Relaxed structures from a DFT study of these cases:
- Al on In's site with added H near the interface of amorphous HfO2 on amorphous In3GaZn2O8
- Al on In's site near the interface of amorphous HfO2 on amorphous In3GaZn2O8

They can include metastable forms and reference structures, such as a clean host or a free molecule. Learned potentials proposed many of the starting structures, and made any amorphous part.

A periodic cell (AlGa10Hf40In29O160Zn20), relaxed in HSE06:
260
Lattice="11 0 0 0 11 0 0 0 26.6804" pbc="T T T"
O 4.341 5.794 0.329
In 1.716 9.254 0.261
O 5.036 0.041 0.533
O 3.477 8.301 0.72
Ga 0.838 4.083 0.758
O 10.515 5.404 0.923
In 9.642 1.832 0.956
Zn 5.059 1.894 1.12
O 0.405 7.799 1.117
O 7.04 5.319 1.431
Zn 6.904 7.407 1.423
O 7.425 9.682 1.469
O 8.857 7.365 1.573
In 9.611 9.409 1.788
In 1.913 0.957 1.937
O 0.609 2.599 1.922
O 0.701 10.231 1.894
O 1.946 5.074 1.975
In 4.851 9.535 1.963
In 3.664 6.541 2.11
Zn 7.216 0.424 2.304
Zn 5.939 4.141 2.433
In 8.904 5.276 2.358
Ga 0.735 6.471 2.398
O 9.237 0.421 2.479
O 3.566 2.167 2.466
O 6.457 2.299 2.508
O 9.187 3.22 2.791
O 5.381 7.642 2.762
O 3.112 10.425 2.931
Zn 3.032 3.842 3.298
O 2.116 7.379 3.261
O 4.619 5.053 3.442
O 5.763 10.721 3.556
O 10.497 5.99 3.655
In 1.518 9.268 3.684
Zn 4.197 0.848 3.883
O 10.247 9.115 3.88
Zn 7.765 2.457 3.975
In 0.027 3.36 4.021
O 0.67 1.288 4.323
O 7.902 5.634 4.252
In 9.937 0.137 4.519
In 5.765 6.583 4.668
In 9.224 7.403 4.657
O 1.866 4.03 4.791
O 8.001 0.693 4.937
O 7.268 8.107 4.878
In 6.62 9.949 5.324
O 3.476 1.304 5.56
O 7.078 3.108 5.7
O 9.833 3.699 5.659
O 3.818 6.913 5.666
O 1.838 9.347 5.733
Ga 8.112 4.659 5.863
In 1.531 1.046 6.27
In 2.611 5.273 6.28
O 4.738 9.713 6.343
O 6.323 5.519 6.362
O 10.625 0.008 6.527
O 9.931 7.872 6.535
Ga 3.336 8.483 6.493
Zn 5.526 3.61 6.93
Ga 4.272 0.402 6.979
In 7.633 1.432 6.951
Zn 0.306 9.153 6.976
O 7.445 10.371 7.198
O 5.58 1.592 7.435
O 8.816 5.281 7.477
O 3.87 4.321 7.572
O 1.083 5.453 7.62
In 10.598 3.941 7.691
O 0.862 2.198 7.928
Ga 9.183 7.012 7.935
O 2.743 0.243 7.964
O 9.088 2.303 8.072
Zn 6.396 6.064 8.173
O 2.777 8.078 8.2
In 10.311 0.576 8.577
O 7.581 7.558 8.731
O 6.34 4.116 8.874
O 0.461 9.755 8.852
Zn 1.515 6.738 9.071
In 7.059 9.662 9.083
O 10.422 6.993 9.288
Zn 2.16 1.85 9.364
Zn 5.467 1.329 9.471
In 2.586 9.685 9.549
In 4.329 4.459 9.616
O 5.083 10.4 9.559
O 7.332 1.282 9.763
In 8.046 3.356 9.771
O 10.05 4.209 9.803
O 5.325 6.51 9.824
O 9.04 10.054 9.751
O 3.993 2.436 9.894
Ga 10.477 8.806 10.272
O 10.466 1.188 10.534
O 2.889 5.893 10.455
O 1.232 8.079 10.726
O 2.358 0.346 10.803
Ga 9.833 5.885 10.773
Al 4.116 7.106 10.972
In 7.094 7.073 10.967
O 1.683 2.987 11.142
O 8.026 5.269 11.172
O 3.74 8.784 11.246
O 6.697 9.056 11.173
In 8.562 0.588 11.284
O 9.193 7.651 11.326
Ga 5.147 10.04 11.495
In 10.654 3.02 11.613
O 8.553 2.711 11.793
Zn 0.762 0.336 11.88
In 3.553 1.877 11.934
O 4.054 4.007 12.107
In 2.067 4.793 12.12
O 10.75 9.687 12.132
O 5.397 0.821 12.191
O 10.913 5.234 12.15
O 5.149 6.731 12.445
In 1.245 8.247 12.794
Zn 8.103 4.225 12.924
O 8.03 10.687 13.038
In 9.063 8.779 13.095
O 10.809 1.484 13.165
Ga 4.963 5.07 13.252
O 2.193 6.44 13.461
O 2.601 0.981 13.575
O 5.118 9.805 13.579
O 6.422 4.15 13.779
O 1.209 3.857 13.929
O 10.6 7.508 13.924
Zn 5.774 8.003 13.924
O 7.628 7.628 13.977
Hf 6.314 0.37 14.185
O 9.269 4.616 14.408
Hf 0.076 5.606 14.386
Zn 3.34 10.341 14.36
O 2.217 8.746 14.634
Zn 9.748 0.718 14.709
Hf 1.166 1.994 14.7
O 4.316 5.294 14.98
O 5.229 1.93 15.061
O 8.023 0.434 15.397
Hf 3.078 6.953 15.374
O 0.452 10.93 15.394
Zn 8.3 6.716 15.509
O 4.855 7.949 15.645
O 10.419 2.413 15.689
Hf 5.844 3.898 15.752
O 1.512 5.793 15.952
O 5.762 10.714 16.106
O 2.46 2.39 16.226
O 10.027 5.972 16.257
O 3.069 10.738 16.297
O 7.505 2.821 16.37
Hf 9.274 3.895 16.418
O 6.973 5.45 16.362
Hf 1.337 9.736 16.686
Hf 4.321 1.23 16.812
O 7.636 7.944 17.017
Hf 5.788 8.916 17.164
Hf 7.789 0.946 17.32
O 4.689 3.389 17.314
O 2.447 7.835 17.265
O 10.774 8.301 17.393
O 0.103 4.101 17.623
Hf 0.619 6.43 17.686
O 9.462 10.697 17.669
Hf 1.984 3.326 17.906
O 8.626 4.658 18.212
O 5.929 1.265 18.285
O 9.22 2.074 18.283
Hf 7.08 6.019 18.328
Hf 9.012 8.821 18.33
O 5.292 7.38 18.405
O 4.485 9.878 18.511
O 7.196 10.027 18.481
O 1.268 10.676 18.481
O 3.353 1.908 18.664
O 2.168 5.165 18.747
O 0.886 2.133 19.133
Hf 10.468 0.567 19.243
O 5.973 4.809 19.308
Hf 5.233 2.997 19.427
Hf 10.028 3.679 19.446
Hf 3.616 8.143 19.39
O 10.672 5.88 19.524
O 8.334 7.197 19.482
O 1.496 7.717 19.749
O 10.002 9.493 19.995
Hf 5.877 10.686 20.004
Hf 2.486 0.687 20.074
O 6.816 2.441 20.495
O 4.507 1.032 20.705
O 9.822 1.946 20.724
O 8.696 4.516 20.737
Hf 1.521 5.781 20.652
O 3.622 6.565 20.665
O 2.708 9.72 20.732
O 5.057 9.023 20.894
O 0.633 0.192 21.007
O 0.472 3.998 21.045
Hf 9.29 6.357 21.138
O 4.312 3.691 21.151
Hf 0.7 9.082 21.185
O 7.308 10.625 21.355
O 2.301 1.932 21.707
O 0.1 6.99 21.887
Hf 7.468 3.486 21.988
Hf 0.32 2.154 22.079
O 8.032 7.623 22.094
Hf 4.392 5.494 22.233
O 6.41 5.216 22.393
O 2.255 5.639 22.547
Hf 4.15 2.15 22.646
Hf 3.897 9.147 22.59
Hf 8.206 9.536 22.655
O 1.96 8.57 22.817
O 10.221 9.412 22.794
O 4.211 0.04 23.115
O 8.862 5.385 23.083
O 6.187 2.359 23.256
O 8.879 2.635 23.278
O 4.793 7.383 23.272
O 4.037 4.051 23.64
O 0.602 0.686 23.722
O 0.416 3.253 23.82
Hf 7.267 6.598 23.801
Hf 1.348 6.878 23.826
O 8.616 10.927 24.24
O 7.287 8.658 24.261
Hf 9.714 4.225 24.548
O 3.205 1.828 24.554
Hf 7.536 1.714 24.675
Hf 10.512 10.261 24.683
O 3.742 9.216 24.847
O 6.137 0.205 24.946
O 10.935 5.922 24.913
O 5.757 5.817 25.002
O 2.811 6.322 25.049
O 0.59 8.521 25.239
Hf 4.129 0.13 25.264
Hf 1.169 1.913 25.261
O 8.037 3.519 25.487
O 8.415 6.262 25.487
Hf 3.852 4.356 25.607
Hf 4.492 7.41 25.591
Hf 7.303 9.906 26.074
O 10.848 0.584 26.188
O 10.596 3.137 26.215
O 9.302 9.163 26.216
O 2.166 3.524 26.279
Zn 6.765 4.705 26.307
O 5.263 3.207 26.419
Hf 10.029 7.121 26.365
O 2.38 0.311 26.509
O 7.961 0.973 26.624
O 6.049 8.318 26.553

A periodic cell (AlGa10Hf40In29O160Zn20), relaxed in HSE06:
260
Lattice="11 0 0 0 11 0 0 0 26.6804" pbc="T T T"
O 4.34 5.784 0.325
In 1.718 9.25 0.274
O 5.034 0.028 0.551
O 3.477 8.292 0.733
Ga 0.838 4.072 0.755
O 10.519 5.396 0.922
In 9.642 1.822 0.952
Zn 5.045 1.886 1.116
O 0.408 7.787 1.125
O 7.03 5.318 1.429
Zn 6.911 7.412 1.43
O 7.439 9.66 1.474
O 8.866 7.356 1.597
In 9.633 9.396 1.798
O 0.605 2.596 1.924
O 0.721 10.201 1.932
In 1.896 0.938 1.984
O 1.943 5.055 1.985
In 4.841 9.524 1.98
In 3.663 6.526 2.102
Zn 7.219 0.415 2.272
In 8.897 5.266 2.342
Zn 5.935 4.13 2.427
Ga 0.736 6.458 2.401
O 9.248 0.407 2.48
O 3.558 2.149 2.47
O 6.442 2.283 2.511
O 9.172 3.209 2.772
O 5.376 7.631 2.77
O 3.115 10.404 2.99
Zn 3.027 3.826 3.299
O 2.123 7.345 3.279
O 4.609 5.04 3.441
O 5.781 10.71 3.56
O 10.502 5.954 3.659
In 1.551 9.228 3.756
Zn 4.228 0.851 3.879
O 10.281 9.105 3.909
Zn 7.762 2.432 3.966
In 0.01 3.38 3.996
O 7.894 5.633 4.232
O 0.686 1.298 4.303
In 9.957 0.141 4.515
In 9.225 7.388 4.646
In 5.765 6.572 4.655
O 1.865 3.968 4.811
O 8.024 0.685 4.942
O 7.267 8.095 4.882
In 6.641 9.945 5.328
O 3.5 1.305 5.553
O 9.805 3.682 5.634
O 7.058 3.089 5.681
O 3.846 6.877 5.744
Ga 8.081 4.646 5.834
O 1.868 9.167 5.832
In 1.545 1.188 6.255
In 2.609 5.235 6.279
O 6.298 5.483 6.335
O 4.754 9.704 6.373
O 10.685 0.046 6.52
O 9.877 7.911 6.53
Ga 3.41 8.436 6.586
Zn 5.496 3.594 6.927
Ga 4.277 0.401 6.985
In 7.629 1.442 6.952
Zn 0.264 9.172 6.954
O 7.465 10.381 7.194
O 5.579 1.593 7.437
O 8.785 5.307 7.431
O 0.998 5.519 7.503
O 3.832 4.275 7.588
In 10.544 3.97 7.664
O 2.713 0.288 7.921
O 0.867 2.28 7.923
Ga 9.094 7.049 7.907
O 9.094 2.315 8.059
Zn 6.386 6.052 8.139
O 3.059 8.044 8.431
In 10.32 0.592 8.569
O 7.507 7.581 8.696
O 0.488 9.74 8.839
O 6.336 4.121 8.859
Zn 1.256 6.604 9.083
In 7.056 9.682 9.077
O 10.308 7.024 9.283
Zn 2.124 1.992 9.394
Zn 5.469 1.334 9.487
In 2.545 9.872 9.519
O 5.043 10.422 9.506
O 7.339 1.297 9.738
In 4.349 4.455 9.651
O 5.238 6.524 9.717
O 9.066 10.079 9.718
In 8.044 3.383 9.765
O 10.034 4.264 9.781
O 3.995 2.438 9.899
Al 3.726 7.368 10.02
O 2.761 5.859 10.216
Ga 10.449 8.808 10.277
O 10.48 1.23 10.513
O 1.195 8.004 10.688
O 2.326 0.446 10.814
Ga 9.733 5.924 10.804
In 6.92 7.082 11.023
O 1.691 3.065 11.127
O 7.959 5.287 11.149
O 3.705 8.768 11.099
O 6.694 9.122 11.122
In 8.567 0.622 11.264
O 9.112 7.68 11.348
Ga 5.108 10.014 11.47
In 10.663 3.072 11.613
O 8.567 2.742 11.767
Zn 0.745 0.369 11.896
In 3.569 1.934 11.949
O 4.085 4.12 12.016
In 2.092 4.891 12.051
O 10.899 5.27 12.12
O 10.785 9.687 12.091
O 5.373 0.819 12.159
O 5.517 6.745 12.573
In 1.289 8.237 12.752
Zn 8.075 4.228 12.917
O 8.051 10.746 13.021
In 9.103 8.823 13.107
O 10.792 1.512 13.154
Ga 5.039 5.128 13.211
O 2.2 6.441 13.447
O 5.092 9.808 13.546
O 2.597 1.018 13.564
O 6.395 4.034 13.752
O 1.209 3.873 13.874
O 10.641 7.514 13.89
Zn 5.821 8.027 13.983
Hf 6.311 0.359 14.17
O 7.705 7.943 14.244
O 9.256 4.653 14.383
Hf 0.084 5.615 14.362
Zn 3.332 10.363 14.351
O 2.231 8.753 14.6
Zn 9.735 0.739 14.704
Hf 1.157 2.031 14.684
O 4.337 5.304 14.943
O 5.22 1.91 15.055
O 8.014 0.442 15.397
Hf 3.087 6.956 15.352
O 0.442 10.943 15.381
Zn 8.345 6.766 15.558
O 10.405 2.445 15.665
Hf 5.837 3.901 15.728
O 4.843 7.959 15.674
O 1.523 5.791 15.936
O 5.755 10.703 16.099
O 2.446 2.397 16.217
O 10.045 5.98 16.246
O 7 5.442 16.338
O 3.056 10.743 16.292
O 7.5 2.825 16.373
Hf 9.256 3.92 16.401
Hf 1.325 9.745 16.678
Hf 4.321 1.226 16.804
O 7.616 7.912 17.103
O 2.421 7.84 17.245
Hf 5.787 8.918 17.177
Hf 7.788 0.951 17.317
O 4.684 3.381 17.296
O 10.759 8.302 17.401
O 0.102 4.104 17.614
Hf 0.631 6.437 17.672
O 9.461 10.695 17.676
Hf 1.981 3.329 17.899
O 8.632 4.668 18.209
O 5.925 1.266 18.281
O 9.221 2.073 18.285
Hf 7.086 6.023 18.32
O 5.273 7.378 18.414
Hf 9.009 8.823 18.356
O 4.483 9.884 18.518
O 7.199 10.04 18.494
O 1.262 10.677 18.479
O 3.349 1.912 18.663
O 2.171 5.168 18.744
O 0.882 2.138 19.132
Hf 10.465 0.57 19.245
O 5.968 4.806 19.291
Hf 5.229 2.999 19.415
Hf 10.034 3.679 19.437
Hf 3.619 8.147 19.397
O 10.679 5.88 19.523
O 8.334 7.185 19.508
O 1.5 7.722 19.755
O 9.997 9.496 20.016
Hf 5.88 10.694 20.009
Hf 2.484 0.688 20.071
O 6.807 2.43 20.494
Hf 1.524 5.781 20.648
O 4.501 1.03 20.709
O 9.82 1.948 20.727
O 8.698 4.505 20.736
O 3.622 6.567 20.673
O 2.707 9.725 20.743
O 5.057 9.025 20.897
O 0.633 0.195 21.008
O 0.472 3.997 21.048
O 4.315 3.688 21.149
Hf 9.296 6.345 21.141
Hf 0.703 9.082 21.191
O 7.302 10.621 21.373
O 2.301 1.931 21.711
O 0.104 6.988 21.892
Hf 7.471 3.473 21.983
Hf 0.32 2.153 22.078
O 8.042 7.614 22.107
Hf 4.395 5.486 22.229
O 6.413 5.206 22.392
O 2.258 5.631 22.547
Hf 4.15 2.142 22.645
Hf 3.899 9.144 22.592
Hf 8.209 9.528 22.662
O 1.962 8.566 22.825
O 10.224 9.408 22.804
O 4.213 0.035 23.124
O 8.863 5.372 23.09
O 6.189 2.349 23.261
O 8.877 2.623 23.284
O 4.796 7.379 23.277
O 4.038 4.042 23.637
O 0.603 0.677 23.732
O 0.418 3.244 23.826
Hf 7.271 6.587 23.802
Hf 1.351 6.87 23.822
O 7.289 8.649 24.269
O 8.615 10.916 24.256
Hf 9.716 4.212 24.549
O 3.207 1.82 24.563
Hf 7.533 1.706 24.68
Hf 10.516 10.25 24.69
O 10.937 5.914 24.912
O 3.742 9.209 24.856
O 6.136 0.196 24.961
O 5.759 5.806 25.001
O 2.814 6.314 25.049
O 0.594 8.51 25.25
Hf 4.128 0.121 25.274
Hf 1.174 1.9 25.268
O 8.041 3.506 25.499
O 8.417 6.257 25.497
Hf 3.852 4.347 25.601
Hf 4.495 7.402 25.587
Hf 7.308 9.89 26.077
O 10.852 0.569 26.203
O 10.599 3.125 26.217
O 9.308 9.149 26.225
O 2.166 3.52 26.279
Zn 6.765 4.698 26.305
O 5.262 3.199 26.423
Hf 10.037 7.112 26.362
O 2.383 0.304 26.529
O 7.954 0.962 26.641
O 6.049 8.308 26.559

A periodic cell (AlGa10Hf40In29O160Zn20, charge -1, net moment 1 μB), relaxed in HSE06:
260
Lattice="11 0 0 0 11 0 0 0 26.6804" pbc="T T T"
O 4.332 5.782 0.318
In 1.716 9.248 0.265
O 5.037 0.028 0.515
O 3.482 8.293 0.704
Ga 0.826 4.079 0.753
O 10.493 5.389 0.897
In 9.63 1.83 0.956
Zn 5.059 1.885 1.119
O 0.417 7.77 1.096
O 7.03 5.312 1.423
Zn 6.899 7.401 1.419
O 8.855 7.36 1.546
O 7.414 9.682 1.459
In 9.606 9.4 1.789
O 0.591 2.589 1.896
O 0.695 10.212 1.883
In 1.892 0.951 1.961
O 1.938 5.068 1.967
In 4.844 9.534 1.967
In 3.667 6.531 2.107
Zn 7.218 0.405 2.346
In 8.898 5.272 2.351
Ga 0.74 6.468 2.403
O 9.233 0.411 2.469
O 3.561 2.163 2.458
O 6.454 2.287 2.501
Zn 5.949 4.135 2.46
O 5.383 7.638 2.748
O 9.178 3.215 2.779
O 3.108 10.419 2.93
Zn 3.029 3.834 3.304
O 2.122 7.378 3.256
O 4.612 5.05 3.443
O 10.495 5.975 3.646
O 5.756 10.709 3.563
In 1.517 9.265 3.704
Zn 4.198 0.852 3.878
O 10.248 9.101 3.876
Zn 7.767 2.458 3.973
In 0.016 3.367 4.022
O 7.892 5.625 4.245
O 0.679 1.29 4.303
In 9.943 0.13 4.517
In 5.76 6.582 4.672
In 9.224 7.398 4.666
O 1.862 4.024 4.796
O 8 0.689 4.93
O 7.263 8.097 4.891
In 6.624 9.942 5.338
O 3.483 1.312 5.558
O 7.071 3.109 5.697
O 9.826 3.708 5.67
O 3.822 6.912 5.677
O 1.85 9.338 5.755
Ga 8.107 4.662 5.866
In 1.532 1.071 6.263
In 2.606 5.274 6.279
O 6.321 5.514 6.37
O 4.746 9.713 6.37
O 10.634 0.02 6.532
O 9.935 7.878 6.546
Ga 3.347 8.478 6.513
In 7.639 1.437 6.939
Zn 5.52 3.612 6.924
Ga 4.274 0.409 6.974
Zn 0.309 9.163 6.978
O 7.46 10.377 7.21
O 5.583 1.595 7.445
O 8.806 5.286 7.491
O 3.862 4.311 7.574
O 1.084 5.46 7.633
In 10.596 3.949 7.695
O 0.861 2.208 7.938
Ga 9.184 7.017 7.941
O 2.75 0.262 7.974
O 9.082 2.308 8.085
Zn 6.402 6.067 8.176
O 2.803 8.074 8.23
In 10.313 0.581 8.577
O 7.582 7.565 8.745
O 6.336 4.124 8.887
O 0.469 9.758 8.864
Zn 1.518 6.746 9.074
In 7.06 9.675 9.091
O 10.421 6.997 9.299
Zn 2.171 1.854 9.36
Zn 5.462 1.334 9.465
In 4.325 4.466 9.608
In 2.598 9.697 9.55
O 5.078 10.403 9.58
O 7.324 1.28 9.784
In 8.042 3.355 9.772
O 10.05 4.214 9.816
O 5.325 6.522 9.83
O 9.044 10.053 9.768
O 3.996 2.445 9.911
Ga 10.482 8.806 10.275
O 10.466 1.189 10.539
O 2.893 5.892 10.47
O 1.23 8.074 10.74
O 2.364 0.35 10.815
Ga 9.834 5.888 10.781
Al 4.115 7.113 10.978
In 7.099 7.08 10.958
O 1.681 2.988 11.155
O 8.026 5.274 11.184
O 6.701 9.062 11.192
In 8.563 0.588 11.29
O 9.196 7.653 11.338
O 3.736 8.788 11.269
Ga 5.147 10.043 11.504
In 10.651 3.022 11.608
O 8.553 2.713 11.803
Zn 0.761 0.338 11.876
In 3.552 1.879 11.943
O 4.044 4 12.139
In 2.066 4.795 12.127
O 10.754 9.691 12.148
O 5.398 0.824 12.214
O 10.913 5.239 12.164
O 5.142 6.732 12.457
In 1.246 8.25 12.802
Zn 8.102 4.231 12.926
In 9.064 8.782 13.1
O 8.038 10.695 13.053
O 10.811 1.486 13.168
Ga 4.962 5.072 13.261
O 2.189 6.441 13.477
O 2.603 0.983 13.588
O 5.12 9.805 13.593
O 6.424 4.155 13.79
O 1.208 3.861 13.944
O 10.601 7.513 13.938
Zn 5.775 8.002 13.923
O 7.63 7.637 13.992
Hf 6.314 0.372 14.187
O 9.266 4.623 14.416
Hf 0.079 5.61 14.392
Zn 3.341 10.34 14.363
O 2.215 8.748 14.649
Zn 9.743 0.716 14.7
Hf 1.163 1.996 14.701
O 4.317 5.296 14.993
O 5.231 1.932 15.07
O 8.023 0.439 15.405
Hf 3.079 6.952 15.381
O 0.447 10.928 15.398
Zn 8.305 6.712 15.511
O 4.857 7.95 15.648
O 10.413 2.408 15.69
Hf 5.842 3.899 15.759
O 1.514 5.795 15.962
O 5.762 10.716 16.112
O 2.458 2.387 16.228
O 10.03 5.973 16.265
O 3.069 10.738 16.301
O 7.504 2.824 16.378
Hf 9.276 3.894 16.417
O 6.971 5.454 16.365
Hf 1.337 9.736 16.683
Hf 4.32 1.229 16.815
O 7.638 7.944 17.019
Hf 5.79 8.916 17.164
Hf 7.789 0.947 17.323
O 4.681 3.391 17.318
O 2.455 7.835 17.274
O 10.777 8.303 17.393
O 0.106 4.097 17.622
Hf 0.621 6.431 17.693
O 9.462 10.697 17.67
Hf 1.987 3.325 17.907
O 8.627 4.657 18.209
O 5.929 1.266 18.287
O 9.222 2.073 18.283
Hf 7.083 6.02 18.329
Hf 9.013 8.821 18.329
O 5.295 7.381 18.407
O 4.486 9.877 18.509
O 7.197 10.028 18.481
O 1.267 10.674 18.48
O 3.353 1.904 18.664
O 2.169 5.165 18.747
O 0.888 2.131 19.13
Hf 10.47 0.566 19.242
O 5.971 4.811 19.302
Hf 5.233 2.998 19.43
Hf 10.03 3.676 19.445
Hf 3.612 8.142 19.385
O 10.671 5.875 19.521
O 8.338 7.197 19.48
O 1.491 7.713 19.744
O 10.001 9.494 19.993
Hf 5.876 10.685 20.004
Hf 2.486 0.685 20.074
O 6.819 2.448 20.492
O 4.509 1.032 20.702
O 9.824 1.943 20.72
O 8.692 4.513 20.724
Hf 1.52 5.778 20.653
O 3.619 6.566 20.661
O 2.708 9.716 20.724
O 5.059 9.024 20.892
O 0.634 0.188 21.004
O 0.471 3.997 21.041
O 4.304 3.692 21.143
Hf 9.29 6.35 21.14
Hf 0.699 9.079 21.184
O 7.312 10.626 21.347
O 2.298 1.932 21.702
O 0.099 6.987 21.882
Hf 7.471 3.491 21.991
Hf 0.318 2.149 22.084
O 8.033 7.617 22.086
Hf 4.389 5.496 22.233
O 6.406 5.215 22.384
O 2.253 5.639 22.542
Hf 4.148 2.15 22.646
Hf 3.898 9.143 22.59
Hf 8.21 9.533 22.647
O 1.961 8.567 22.808
O 10.225 9.405 22.784
O 4.2 0.04 23.105
O 8.854 5.372 23.067
O 6.184 2.358 23.241
O 8.883 2.63 23.268
O 4.796 7.378 23.261
O 4.034 4.05 23.631
O 0.598 0.684 23.715
O 0.417 3.253 23.812
Hf 7.262 6.596 23.799
Hf 1.346 6.879 23.828
O 7.287 8.657 24.245
O 8.619 10.925 24.218
O 3.204 1.83 24.547
Hf 9.71 4.222 24.547
Hf 7.534 1.705 24.665
Hf 10.509 10.255 24.683
O 3.752 9.211 24.833
O 6.134 0.199 24.926
O 10.932 5.918 24.897
O 5.754 5.808 24.994
O 2.811 6.319 25.036
O 0.592 8.517 25.228
Hf 4.123 0.127 25.262
Hf 1.164 1.904 25.264
O 8.021 3.519 25.465
O 8.418 6.252 25.466
Hf 3.846 4.344 25.602
Hf 4.492 7.404 25.593
Hf 7.296 9.907 26.072
O 10.842 0.574 26.179
O 10.584 3.124 26.194
O 9.295 9.158 26.198
O 2.151 3.528 26.264
Zn 6.748 4.688 26.308
O 5.253 3.185 26.396
Hf 10.025 7.116 26.359
O 2.375 0.309 26.494
O 6.062 8.3 26.529
O 7.962 0.969 26.597
